Relaxed surfaces of WN4Na6 (P63mc)

Miller indices refer to the conventional cell with roughly a = 7.9 Å, c = 6.0 Å. A slab's termination, or an adsorbate's site, needn't be the most stable one. Unless it was free, the lattice is the bulk crystal's, which may come from another functional.

A (10-10) slab (16 N, 24 Na and 4 W atoms), relaxed in r2SCAN:
44
Lattice="6.0901 0 0 0 7.8185 0 0 0 27.2628" pbc="T T F"
Na 0.664 0 7.329
Na 2.951 2.269 7.988
Na 2.951 5.55 7.988
N 5.19 1.562 8.322
N 5.19 6.257 8.322
Na 5.93 3.909 8.599
N 2.592 0 8.975
W 4.492 0 9.098
N 2.147 3.909 9.562
Na 0.903 1.47 9.951
Na 0.903 6.348 9.951
Na 4.051 2.434 10.576
Na 4.051 5.384 10.576
N 5.052 0 10.922
W 1.52 3.909 11.36
N 5.745 3.909 11.409
Na 2.783 0 11.717
N 2.135 2.362 12.262
N 2.135 5.457 12.262
Na 5.872 1.652 12.683
Na 5.872 6.167 12.683
Na 3.975 3.909 13.109
Na 0.93 3.909 14.154
Na 2.827 1.652 14.58
Na 2.827 6.167 14.58
N 5.18 2.362 15
N 5.18 5.457 15
Na 5.828 0 15.546
N 2.7 3.909 15.854
W 4.565 3.909 15.902
N 2.007 0 16.341
Na 1.006 2.434 16.687
Na 1.006 5.384 16.687
Na 3.948 1.47 17.311
Na 3.948 6.348 17.311
N 5.192 3.909 17.701
W 1.447 0 18.165
N 5.637 0 18.288
Na 2.885 3.909 18.663
N 2.145 1.562 18.941
N 2.145 6.257 18.941
Na 5.996 2.269 19.275
Na 5.996 5.55 19.275
Na 3.709 0 19.934

A (11-20) slab (24 N, 36 Na and 6 W atoms), relaxed in r2SCAN:
66
Lattice="6.0901 0 0 0 13.542 0 0 0 27.1428" pbc="T T F"
Na 3.003 0.788 7.483
Na 6.048 12.754 7.483
Na 0.689 3.144 8.117
Na 3.734 10.398 8.117
N 5.211 1.308 8.188
N 2.166 12.234 8.188
N 2.599 2.344 9.517
N 5.644 11.198 9.517
W 4.491 2.265 9.637
W 1.446 11.277 9.637
Na 0.945 0.599 9.715
Na 3.99 12.943 9.715
N 5.197 4.003 9.76
Na 2.968 4.826 9.811
Na 6.013 8.716 9.811
N 2.152 9.539 9.76
Na 0.916 3.114 11.116
Na 3.961 10.428 11.116
N 5.027 1.348 11.225
N 1.982 12.194 11.225
Na 5.91 5.802 11.279
Na 2.865 7.74 11.279
Na 2.772 0.939 11.939
Na 5.817 12.603 11.939
N 2.159 5.398 12.023
N 5.204 8.144 12.023
Na 4.031 3.612 12.133
Na 0.986 9.93 12.133
Na 5.856 1.89 13.571
N 2.113 2.701 13.571
W 1.526 4.503 13.571
N 5.748 4.518 13.571
Na 4.011 6.224 13.571
Na 0.966 7.318 13.571
N 2.703 9.024 13.571
W 4.571 9.039 13.571
N 5.158 10.841 13.571
Na 2.811 11.652 13.571
Na 4.031 3.612 15.01
Na 0.986 9.93 15.01
N 2.159 5.398 15.12
N 5.204 8.144 15.12
Na 2.772 0.939 15.204
Na 5.817 12.603 15.204
N 5.027 1.348 15.918
Na 5.91 5.802 15.864
Na 2.865 7.74 15.864
N 1.982 12.194 15.918
Na 0.916 3.114 16.027
Na 3.961 10.428 16.027
Na 2.968 4.826 17.332
Na 6.013 8.716 17.332
Na 0.945 0.599 17.428
N 5.197 4.003 17.383
N 2.152 9.539 17.383
Na 3.99 12.943 17.428
W 4.491 2.265 17.506
W 1.446 11.277 17.506
N 2.599 2.344 17.626
N 5.644 11.198 17.626
N 5.211 1.308 18.954
Na 0.689 3.144 19.026
Na 3.734 10.398 19.026
N 2.166 12.234 18.954
Na 3.003 0.788 19.66
Na 6.048 12.754 19.66

A (21-30) slab (32 N, 48 Na and 8 W atoms), relaxed in r2SCAN:
88
Lattice="6.0901 0 0 0 20.6858 0 0 0 27.2823" pbc="T T F"
Na 3.003 20.297 7.521
Na 0.688 2.034 7.69
Na 6.047 18.752 7.82
N 5.211 0.252 8.114
N 2.165 18.377 8.609
Na 3.736 16.563 8.89
Na 2.964 3.987 9.035
N 5.197 3.197 9.135
N 2.6 1.526 9.222
W 4.494 1.47 9.353
Na 0.947 20.542 9.752
Na 3.99 19.363 9.979
Na 2.956 7.092 10.136
N 5.644 17.612 10.115
Na 5.931 5.347 10.185
Na 0.662 9.463 10.228
W 1.447 17.714 10.213
Na 0.905 2.611 10.639
N 5.196 7.672 10.673
N 2.152 16.032 10.661
Na 6.014 15.232 10.869
N 5.033 0.879 11.088
N 2.162 5.016 11.08
Na 4.052 3.305 11.528
Na 2.939 11.432 11.604
N 1.984 18.916 11.598
N 5.178 10.625 11.689
N 2.597 8.923 11.774
Na 3.957 17.158 11.834
Na 2.774 0.63 11.858
W 4.491 8.891 11.913
Na 5.817 19.455 12.221
Na 0.906 7.22 12.266
Na 4.062 6.106 12.546
Na 2.854 14.554 12.469
W 1.526 4.438 12.777
N 5.753 4.431 12.795
Na 5.862 12.663 12.82
Na 0.978 16.885 12.917
N 2.121 2.674 13.122
Na 0.952 10.01 13.139
N 5.192 15.078 13.147
Na 5.863 1.86 13.279
N 5.057 8.282 13.638
N 2.012 12.403 13.644
Na 2.818 18.825 14.004
N 2.147 5.608 14.135
Na 3.997 10.676 14.143
N 5.166 18.012 14.16
Na 4.023 3.801 14.366
Na 2.817 8.023 14.463
W 4.571 16.248 14.505
N 2.708 16.255 14.488
Na 1.017 14.58 14.737
Na 5.899 6.132 14.814
Na 3.951 13.466 15.016
Na 2.772 1.231 15.061
Na 0.912 3.528 15.448
W 1.446 11.795 15.369
Na 5.819 20.056 15.424
N 5.642 11.762 15.509
N 2.133 10.061 15.594
N 5.029 1.77 15.684
Na 5.984 9.253 15.678
Na 1.007 17.38 15.754
N 5.207 15.669 16.203
N 1.988 19.807 16.195
Na 2.969 5.453 16.413
N 5.197 4.654 16.621
N 2.151 13.014 16.609
Na 3.95 18.075 16.643
W 4.492 2.972 17.069
Na 3.707 11.223 17.054
Na 6.001 13.594 17.146
Na 2.886 15.338 17.097
N 2.599 3.073 17.167
Na 0.945 1.323 17.304
Na 3.992 0.144 17.53
W 1.449 19.216 17.929
N 2.152 17.488 18.148
N 5.645 19.16 18.06
Na 6.009 16.699 18.248
Na 0.691 4.123 18.392
N 5.21 2.309 18.673
N 2.166 20.434 19.168
Na 3.002 1.934 19.463
Na 3.733 18.652 19.592
Na 6.048 0.389 19.762
